Relaxed structures: AlAs0.1875Sb0.8125/Al0.0625Ga0.9375As0.3125Sb0.6875 on Al0.0625Ga0.9375As0.3125Sb0.6875(001)

Each layer is strained to the substrate's lattice, and an alloy is one quasirandom cell.

Bulk AlAs0.1875Sb0.8125, strained in its (001) plane (AlAs0.1875Sb0.8125), relaxed in r2SCAN+rVV10:
{"group": "C2", "cell": {"a": 11.938, "b": 11.938, "c": 12.33, "beta": 90.0}, "sites": [["Al", "4c", 0.1137, 0.1247, 0.8756], ["Al", "4c", 0.1186, 0.119, 0.3673], ["Al", "4c", 0.119, 0.8819, 0.1322], ["Al", "4c", 0.1196, 0.8826, 0.6343], ["Al", "4c", 0.1198, 0.3667, 0.1153], ["Al", "4c", 0.1261, 0.6258, 0.8771], ["Al", "4c", 0.1263, 0.3739, 0.6229], ["Al", "4c", 0.127, 0.6254, 0.3752], ["As", "2a", 0, 0.2443, 0], ["As", "4c", 0.0006, 0.0028, 0.7528], ["Sb", "2a", 0, 0.755, 0], ["Sb", "2b", 0, 0.2454, 0.5], ["Sb", "2b", 0, 0.7549, 0.5], ["Sb", "4c", 0.0007, 0.4974, 0.2475], ["Sb", "4c", 0.2451, 0.0003, 0.4999], ["Sb", "4c", 0.2461, 0.9994, 0.9996], ["Sb", "4c", 0.248, 0.2506, 0.2483], ["Sb", "4c", 0.248, 0.2498, 0.753]]}

Bulk Al0.0625Ga0.9375As0.3125Sb0.6875, strained in its (001) plane (1 Al, 5 As, 15 Ga and 11 Sb atoms), relaxed in r2SCAN+rVV10:
32
Lattice="8.4414 0 0 0 8.4414 0 0 0 11.9406" pbc="T T T"
Ga 0.087 0.092 0.749
Ga 0.009 4.139 0.824
Ga 4.217 4.228 0.922
Ga 4.114 8.429 0.852
As 2.07 0.002 2.237
Sb 6.352 0.002 2.233
As 2.082 4.215 2.24
As 6.365 4.221 2.236
Ga 2.103 2.109 3.578
Ga 6.333 2.206 3.646
Ga 2.02 6.326 3.63
Ga 6.434 6.242 3.698
Sb 0.014 2.118 5.149
Sb 4.205 2.127 5.148
As 0.02 6.322 5.123
Sb 4.214 6.31 5.157
Al 0.011 4.336 6.591
Ga 0 8.341 6.582
Ga 4.226 0.013 6.692
Ga 4.206 4.203 6.727
Sb 2.078 0.001 8.205
Sb 6.369 0 8.211
Sb 2.072 4.215 8.212
Sb 6.364 4.218 8.22
Ga 2.111 6.316 9.725
Ga 2 2.122 9.791
Ga 6.445 2.107 9.817
Ga 6.329 6.333 9.757
As 0.02 2.129 11.281
Sb 4.205 2.12 11.272
Sb 0.018 6.321 11.269
Sb 4.201 6.315 11.276

A superlattice of the two layers (25 Al, 14 As, 23 Ga and 34 Sb atoms), relaxed in r2SCAN:
96
Lattice="8.4414 0 0 0 8.4414 0 0 0 36.4042" pbc="T T T"
Al 0.022 4.335 0.689
Al 0.099 8.335 0.732
Al 4.204 4.206 0.819
Al 4.105 0.01 0.855
As 2.059 0.001 2.282
Sb 2.065 4.219 2.34
Sb 6.379 4.213 2.335
Sb 6.365 8.44 2.27
Al 1.99 1.997 3.811
Al 2.099 6.447 3.756
Al 6.469 2.069 3.922
Al 6.333 6.36 3.873
Sb 4.193 2.064 5.329
As 0.047 2.053 5.382
Sb 0.036 6.363 5.397
Sb 4.177 6.378 5.386
Al 0.025 4.103 6.808
Al 0.096 0.092 6.928
Al 4.204 4.205 6.882
Al 4.111 0.019 7.006
As 2.086 0.022 8.437
Sb 6.344 0.02 8.435
Sb 2.093 4.203 8.448
Sb 6.353 4.201 8.44
Al 2.106 2.002 9.928
Al 2.094 6.443 9.904
Al 6.329 2.088 10.046
Al 6.344 6.354 10.019
Sb 0.037 2.063 11.569
Sb 4.178 2.062 11.567
Sb 0.038 6.384 11.571
Sb 4.181 6.379 11.568
Al 0.019 4.22 13.077
Al 4.2 4.205 13.094
Al 0.101 0.007 13.233
Al 4.113 0.019 13.245
As 2.096 0.035 14.721
Sb 6.339 0.028 14.721
Sb 2.098 4.197 14.675
Sb 6.343 4.187 14.669
Al 2.107 6.418 16.109
Al 2.024 2.039 16.235
Al 6.328 6.318 16.231
Al 6.439 2.115 16.35
Sb 0.04 6.328 17.736
Sb 4.175 6.323 17.749
As 0.05 2.115 17.755
Sb 4.193 2.111 17.794
Ga 0.087 0.084 19.194
Ga 0.039 4.144 19.247
Ga 4.115 8.416 19.311
Ga 4.191 4.237 19.356
As 2.079 4.217 20.708
As 6.368 4.227 20.659
As 2.068 8.437 20.697
Sb 6.357 8.439 20.691
Ga 2.101 2.105 22.044
Ga 6.338 2.214 22.093
Ga 2.019 6.326 22.107
Ga 6.439 6.236 22.156
Sb 0.01 2.12 23.62
Sb 4.211 2.129 23.613
As 0.017 6.318 23.605
Sb 4.22 6.31 23.633
Al 0.012 4.333 25.08
Ga 0 8.342 25.07
Ga 4.229 0.018 25.175
Ga 4.207 4.199 25.208
Sb 2.081 0.002 26.703
Sb 6.369 0.002 26.706
Sb 2.074 4.214 26.708
Sb 6.364 4.218 26.713
Ga 2.114 6.313 28.233
Ga 2.003 2.126 28.304
Ga 6.447 2.109 28.319
Ga 6.328 6.333 28.256
As 0.017 2.134 29.797
Sb 4.212 2.123 29.793
Sb 0.014 6.32 29.78
Sb 4.207 6.315 29.794
Ga 0.087 0.092 31.209
Ga 8.44 4.144 31.299
Ga 4.115 8.43 31.319
Ga 4.228 4.23 31.395
As 2.067 0.004 32.705
Sb 6.357 0.005 32.706
As 2.082 4.217 32.7
As 6.365 4.221 32.754
Ga 2.098 2.119 34.046
Ga 2.017 6.319 34.104
Ga 6.335 2.185 34.161
Ga 6.441 6.267 34.21
Sb 4.179 2.108 35.649
As 0.044 6.334 35.639
Sb 0.035 2.112 35.657
Sb 4.193 6.33 35.654
